Relaxed structures: bilayer TiSiTe

The layers stand free in vacuum.

The bilayer (4 Si, 4 Te and 4 Ti atoms), relaxed in r2SCAN+rVV10:
12
Lattice="3.5346 0 0 0 3.5346 0 0 0 32.4" pbc="T T F"
Te 1.767 0 8.054
Ti 0 1.767 9.375
Si 0 0 11.367
Si 1.767 1.767 11.367
Ti 1.767 0 13.362
Te 0 1.767 14.656
Te 1.767 0 17.744
Ti 0 1.767 19.038
Si 0 0 21.033
Si 1.767 1.767 21.033
Ti 1.767 0 23.025
Te 0 1.767 24.346

One layer alone (2 Si, 2 Te and 2 Ti atoms), relaxed in r2SCAN+rVV10:
6
Lattice="3.5346 0 0 0 3.5346 0 0 0 32.4" pbc="T T F"
Te 1.767 0 17.725
Ti 0 1.767 19.043
Si 0 0 21.037
Si 1.767 1.767 21.037
Ti 1.767 0 23.031
Te 0 1.767 24.349
